Relaxed crystal structures

LuBi3O6 (R-3), relaxed in HSE06:
{"group": "R-3", "cell": {"a": 10.405, "c": 10.997}, "sites": [["Lu", "3a", 0, 0, 0], ["Lu", "3b", 0, 0, 0.5], ["Bi", "18f", 0.0518, 0.2543, 0.2077], ["O", "18f", 0.0186, 0.1704, 0.8669], ["O", "18f", 0.0581, 0.2028, 0.3917]]}

La3AlO6 (R-3), relaxed in HSE06:
{"group": "R-3", "cell": {"a": 9.799, "c": 10.994}, "sites": [["La", "18f", 0.0418, 0.2672, 0.2], ["Al", "3a", 0, 0, 0], ["Al", "3b", 0, 0, 0.5], ["O", "18f", 0.0265, 0.1761, 0.8966], ["O", "18f", 0.0313, 0.1895, 0.4048]]}
